Relaxed structures: amorphous C61Si20H19 at 2.383 g/cm³

A learned potential made each cell by melting and quenching, and DFT then relaxed it at 0 K.

A cell of the glass, at a fixed density (C71H22Si23), relaxed in r2SCAN+rVV10:
116
Lattice="10.1955 0 0 0 10.1955 0 0 0 10.1955" pbc="T T T"
C 10.054 1.815 0.026
C 8.504 8.678 0.03
C 5.929 8.087 0.146
C 0.01 4.49 0.178
H 8.242 5.099 0.371
Si 5.397 9.999 0.39
C 2.184 5.852 0.498
C 9.283 9.726 0.512
H 7.628 6.975 0.725
C 7.369 8.053 0.748
H 1.932 9.205 0.672
Si 7.52 3.072 0.753
C 3.174 1.383 0.959
C 8.894 4.454 0.977
C 0.955 5.432 0.985
H 10.141 1.961 1.109
Si 5.508 5.434 1.112
C 5.074 7.275 1.147
H 3.055 3.497 1.317
H 6.962 5.513 1.284
C 3.716 0.027 1.406
Si 3.252 7.23 1.351
C 2.659 9.072 1.48
Si 7.19 0.879 1.625
C 3.402 2.603 1.836
C 8.861 10.159 1.941
Si 5.301 2.862 2.005
C 9.128 5.293 2.15
C 0.159 5.872 2.167
C 7.354 8.235 2.228
C 1.783 8.878 2.714
C 8.422 8.911 2.765
C 5.916 1.31 2.936
Si 5.639 7.98 2.858
C 2.455 2.338 2.977
H 1.487 4.243 2.957
C 1.709 7.523 3.044
Si 4.584 0.019 3.095
C 1.329 3.184 3.136
C 2.949 6.799 3.118
Si 9.911 0.84 3.288
C 0.512 6.751 3.366
C 0.07 2.689 3.469
Si 5.683 4.645 3.511
Si 8.096 4.967 3.595
C 1.144 9.829 3.672
C 8.98 3.275 3.881
Si 9.359 7.952 4.006
Si 2.612 0.91 4.127
C 3.13 5.975 4.229
Si 6.295 2.434 4.332
C 8.113 2.344 4.398
C 8.657 0.992 4.707
C 4.51 5.538 4.723
C 0.719 5.979 4.679
H 7.885 0.226 4.764
C 8.477 6.458 4.87
C 0.517 9.018 4.851
Si 5.53 7.109 4.998
C 2.019 5.762 5.14
H 1.264 8.314 5.228
H 3.687 8.576 5.154
C 9.682 5.737 5.361
C 7.214 6.391 5.634
H 9.186 1.027 5.668
H 5.121 9.418 5.686
H 0.225 9.655 5.683
C 4.533 8.496 5.856
H 7.251 8.677 5.87
C 2.257 1.441 5.954
H 1.172 1.324 6.056
Si 5.445 2.02 6.369
H 10.106 2.789 6.378
C 9.483 4.807 6.376
H 8.943 8.375 6.354
C 2.651 2.803 6.472
Si 4.306 4.971 6.501
C 2.368 5.242 6.515
H 2.684 0.639 6.555
C 1.769 3.84 6.594
H 1.911 8.007 6.677
C 7.983 8.775 6.669
C 0.264 3.721 6.84
C 7.132 5.634 6.805
H 8.13 9.849 6.806
C 4.063 3.16 6.963
C 8.303 4.859 7.142
C 5.816 5.75 7.631
Si 3.909 8.699 7.64
C 2.176 8.015 7.747
Si 1.977 6.209 8.05
C 7.592 8.237 8
H 7.976 1.009 8.13
Si 6.904 2.036 8.07
C 10.067 3.732 8.324
C 3.527 0.169 8.381
C 8.567 4.223 8.445
C 0.977 8.645 8.441
C 0.173 6.364 8.473
Si 5.839 7.643 8.495
C 4.213 3.303 8.634
C 10.049 7.735 8.554
C 8.661 8.195 8.877
C 2.32 0.433 9.015
Si 4.766 1.439 8.956
C 9.797 5.082 8.968
C 1.026 9.932 9.021
C 7.339 3.537 9.119
Si 5.65 4.516 9.083
C 2.929 3.846 9.26
C 2.785 5.303 9.431
C 1.994 2.906 9.607
C 0.499 3.102 9.626
C 0.054 0.308 9.929
C 2.47 1.562 9.979
H 8.975 1.918 10.012

A cell of the glass, at a fixed density (C70H22Si23), relaxed in r2SCAN+rVV10:
115
Lattice="10.1686 0 0 0 10.1686 0 0 0 10.1686" pbc="T T T"
H 4.355 9.335 0.037
Si 2.334 1.422 0.214
Si 10.113 4.197 0.233
Si 3.433 5.694 0.493
C 7.903 0.509 0.623
C 4.837 2.385 0.802
C 8.371 4.932 0.755
C 8.614 9.37 0.756
Si 0.326 9.852 0.805
C 5.799 3.426 0.852
C 8.749 6.456 0.921
Si 0.519 6.78 1.074
Si 1.754 3.333 1.304
H 7.182 0.781 1.383
Si 3.181 8.015 1.693
C 1.213 8.432 1.686
C 4.727 1.459 1.826
C 6.69 3.339 1.887
C 2.926 4.686 1.948
Si 3.387 0.201 2.004
Si 9.691 1.632 2.029
C 8.144 7.191 2.014
C 8.124 8.681 2.015
C 7.878 4.234 2.101
H 7.065 8.985 2.153
H 3.72 4.29 2.578
C 8.809 3.205 2.811
Si 1.473 5.539 2.848
C 6.602 2.365 2.868
C 5.524 1.497 2.967
C 7.72 6.57 3.166
Si 1.759 2.418 3.331
C 7.541 5.185 3.27
H 5.019 7.982 3.274
C 8.854 9.158 3.281
C 9.068 0.496 3.369
H 4.207 6.429 3.355
C 4.026 7.509 3.353
Si 0.539 8.643 3.445
C 7.782 2.514 3.772
Si 0.012 4.005 3.781
C 3.832 0.028 3.895
C 5.033 0.646 4.034
Si 0.668 0.67 4.235
C 8.208 1.21 4.244
C 7.584 7.344 4.381
C 8.127 8.622 4.449
C 7.002 4.679 4.482
H 4.236 4.135 4.577
Si 1.641 7.01 4.614
C 3.344 7.88 4.68
C 7.136 3.346 4.802
H 5.55 0.514 4.965
Si 2.992 3.453 4.982
C 3.283 9.358 4.992
C 7.701 0.67 5.37
C 6.442 5.488 5.523
C 7.037 6.777 5.55
H 3.894 7.407 5.509
C 7.778 9.416 5.546
C 0.712 1.467 5.928
C 6.564 2.787 5.928
Si 0.183 3.321 5.96
C 2.781 9.945 6.13
C 6.85 1.425 6.207
Si 2.63 1.596 6.239
C 1.85 4.184 6.303
C 5.604 5.006 6.541
Si 1.425 5.936 6.619
H 1.214 8.584 6.648
C 7.203 8.816 6.667
H 9.737 9.994 6.719
C 5.678 3.587 6.751
C 7.15 7.426 6.768
C 0.446 0.415 6.996
C 1.627 9.51 7.067
C 6.199 0.764 7.232
H 8.293 3.205 7.433
C 9.21 3.799 7.423
C 9.93 6.171 7.487
H 8.388 1.091 7.646
C 6.385 9.567 7.55
H 9.687 7.209 7.739
C 5.046 2.885 7.77
C 8.941 5.241 7.757
C 2.73 6.465 7.835
Si 2.386 3.219 7.858
Si 4.603 5.985 7.931
H 2.753 7.55 7.926
C 5.316 1.526 7.969
C 6.974 6.808 8.091
C 0.13 0.992 8.412
C 7.685 5.704 8.525
C 5.638 8.932 8.538
H 8.662 9.777 8.516
C 8.817 0.691 8.557
Si 0.244 2.871 8.635
C 1.767 9.304 8.601
C 5.77 7.419 8.745
C 4.07 3.379 8.793
H 1.203 8.391 8.84
H 2.793 9.119 8.909
C 4.686 0.961 9.057
C 4.832 9.776 9.341
C 1.125 0.304 9.383
C 4.663 4.754 9.357
Si 1.565 5.855 9.393
H 7.548 2.212 9.582
C 8.063 1.261 9.692
C 4.011 2.102 9.768
C 7.275 4.965 9.783
H 5.712 7.185 9.818
C 5.999 4.458 10.005
H 8.391 8.752 10.043
H 8.549 6.93 10.124

A cell of the glass, at a fixed density (C71H22Si23), relaxed in r2SCAN+rVV10:
116
Lattice="10.1955 0 0 0 10.1955 0 0 0 10.1955" pbc="T T T"
C 4.203 5.97 0.072
C 0.86 3.824 0.164
H 7.113 3.908 0.305
H 2.131 5.438 0.275
H 2.399 7.169 0.311
C 6.031 3.752 0.364
C 1.909 2.76 0.487
C 9.306 5.592 0.456
H 9.492 1.691 0.586
C 2.797 6.209 0.643
H 1.369 1.924 0.978
C 0.015 4.447 0.995
Si 5.793 2.004 1.114
C 5.058 8.032 1.138
C 5.443 9.43 1.09
C 2.352 9.635 1.059
H 0.57 7.448 1.201
Si 5.237 5.079 1.362
C 9.256 8.957 1.513
C 8.839 6.509 1.613
C 7.527 7.219 1.668
C 7.739 8.618 1.672
H 1.836 8.941 1.736
C 6.803 9.68 1.674
C 9.926 7.631 1.874
C 7.109 0.865 1.98
Si 3.851 10.095 1.975
Si 2.999 2.905 2.15
C 6.317 6.441 2.223
C 4.377 1.679 2.276
C 5.186 7.358 2.393
Si 2.834 5.964 2.492
C 3.995 4.494 2.651
Si 0.119 4.352 2.802
Si 9.604 0.066 2.923
C 8.1 1.198 2.884
H 8.33 3.281 2.883
Si 8.457 5.509 3.202
C 1.285 5.699 3.353
C 1.075 0.907 3.504
C 1.818 2.314 3.583
C 7.921 2.526 3.578
H 6.851 2.759 3.611
C 6.63 5.717 3.578
Si 0.416 7.285 3.588
Si 3.93 7.549 3.731
C 3.797 9.378 3.776
Si 4.654 1.603 4.194
C 0.707 3.211 4.165
Si 5.059 4.739 4.219
C 9.094 6.653 4.475
Si 2.361 0.062 4.565
C 2.863 1.914 4.637
C 6.719 6.78 4.637
C 0.138 1.018 4.698
C 9.745 9.86 4.844
C 4.748 10.036 4.835
C 9.946 2.311 4.852
C 7.904 7.443 4.897
C 8.523 2.738 5.005
Si 1.131 4.934 5.008
H 5.732 9.578 4.95
C 4.345 6.266 5.251
C 5.624 6.922 5.494
C 9.71 5.748 5.603
Si 0.809 8.427 5.574
H 7.998 2.032 5.664
Si 5.484 3.072 5.81
C 7.859 8.565 5.795
C 8.746 9.648 5.863
Si 8.499 4.352 6.107
Si 3.274 2.673 6.249
H 7.176 4.965 6.375
C 3.616 5.85 6.506
C 2.164 5.345 6.592
C 0.061 6.797 6.555
Si 3.565 9.997 6.624
C 5.844 7.571 6.692
C 6.882 8.513 6.8
C 2.161 3.901 7.041
C 8.894 0.162 7.065
H 9.428 7.191 7.137
H 9.738 0.841 7.159
H 8.851 3.69 7.382
C 1.222 6.345 7.451
Si 1.989 8.348 7.601
C 3.533 1.435 7.661
C 4.334 5.917 7.712
C 5.21 7.043 7.81
C 6.983 9.286 7.97
C 1.455 3.379 8.061
C 8.139 10.066 8.186
Si 5.156 2.206 8.28
H 9.592 8.16 8.351
H 6.244 4.388 8.497
C 0.593 5.767 8.699
H 9.776 3.934 8.759
Si 2.089 1.784 8.918
C 0.629 4.235 8.927
C 5.981 9.045 8.935
H 3.286 4.534 9.001
C 4.222 5.08 8.992
C 5.36 7.774 8.99
C 5.413 3.974 9.085
H 8.373 2.206 9.401
H 8.287 7.672 9.397
C 9.375 7.847 9.365
C 8.805 0.144 9.492
C 9.973 6.44 9.557
C 5.613 1.159 9.704
Si 1.376 9.761 9.75
C 8.904 1.409 9.914
C 5.625 10.001 9.892
H 8.419 5.125 10.178
C 4.854 7.293 10.185
C 9.629 9.198 10.159

A cell of the glass, at a fixed density (C70H22Si23), relaxed in r2SCAN+rVV10:
115
Lattice="10.1686 0 0 0 10.1686 0 0 0 10.1686" pbc="T T T"
H 0.307 1.469 0.001
Si 3.149 5.133 0.014
H 0.553 7.276 0.061
C 0.112 9.45 0.095
C 8.412 5.566 0.217
C 5.938 5.886 0.3
C 2.359 0.694 0.404
H 7.288 2.632 0.433
C 4.006 3.546 0.545
C 5.455 9.075 0.496
C 6.247 2.318 0.604
C 2.459 8.102 0.842
C 7.782 9.606 0.996
C 9.232 9.566 1.241
Si 3.077 2.056 1.323
H 5.933 5.592 1.339
C 8.601 5.237 1.554
H 6.084 2.1 1.651
C 2.247 5.408 1.743
C 5.454 9.673 1.717
Si 2.512 9.631 1.779
C 0.835 4.923 1.942
C 9.867 5.757 2.115
C 6.852 9.826 2.074
C 0.698 3.534 2.163
C 9.747 2.73 2.415
Si 3.417 4.148 2.39
Si 2.396 7.104 2.39
C 1.98 2.905 2.507
C 7.951 4.407 2.549
H 9.959 1.682 2.62
C 9.65 9.596 2.587
C 4.289 10.008 2.64
C 4.085 1.379 2.761
C 8.463 3.147 2.758
C 9.743 6.975 2.815
C 0.958 9.367 2.997
C 8.437 7.479 3.231
C 0.818 7.718 3.289
H 7.926 2.476 3.438
C 7.3 6.678 3.422
C 7.172 9.582 3.364
C 5.814 6.632 3.534
C 5.775 5.249 3.621
C 8.569 9.065 3.551
C 4.68 4.248 3.701
C 7.287 5.13 3.659
Si 4.204 7.511 3.887
Si 2.094 1.801 3.952
Si 5.154 2.315 3.971
C 4.647 9.385 4.027
C 1.585 10.153 4.252
H 1.211 4.606 4.42
C 6.154 9.426 4.401
C 7.785 4.706 5.03
H 0.894 0.084 5.103
H 8.874 4.792 5.082
Si 0.54 7.396 5.1
H 7.52 3.663 5.226
Si 3.642 4.769 5.225
C 1.811 4.308 5.3
Si 3.359 9.966 5.279
Si 8.575 9.142 5.431
C 3.726 6.596 5.51
C 1.649 2.799 5.55
C 6.753 9.204 5.616
H 7.037 1.222 5.711
H 7.344 5.327 5.814
H 5.806 7.053 5.997
C 9.22 7.565 5.977
C 9.045 0.646 6.17
C 7.93 1.454 6.277
Si 3.278 2.044 6.387
C 0.466 2.48 6.406
C 1.364 5.147 6.5
Si 2.125 6.824 6.498
C 4.822 7.019 6.496
C 4.244 3.701 6.609
C 0.121 1.076 6.694
Si 4.474 8.768 7.02
C 6.245 9.294 7.008
H 5.716 1.837 7.219
C 9.958 3.423 7.178
H 6.44 0.162 7.284
C 0.342 4.766 7.323
C 7.746 2.297 7.413
C 4.979 4.181 7.646
Si 8.75 6.973 7.577
C 8.751 3.064 7.915
Si 1.174 0.461 8.001
C 2.73 1.527 8.024
C 6.382 2.127 8.042
Si 5.282 5.996 7.957
C 9.819 5.669 8.276
Si 1.792 8.398 8.267
C 7.019 6.5 8.381
Si 7.232 8.436 8.427
H 2.445 2.456 8.547
C 3.57 8.909 8.564
C 5.769 3.407 8.677
H 8.549 3.607 8.828
H 6.667 4.008 8.86
H 2.181 5.163 9.066
Si 3.677 0.486 9.188
H 9.638 9.285 9.382
Si 5.981 0.924 9.489
C 9.599 5.32 9.568
C 7.136 5.971 9.79
C 4.641 6.235 9.764
C 0.911 0.584 9.926
H 0.068 4.54 9.978
Si 4.068 7.997 10.04
C 6.84 9.373 9.995
C 5.277 3.2 10.126
C 1.133 8.194 10.124
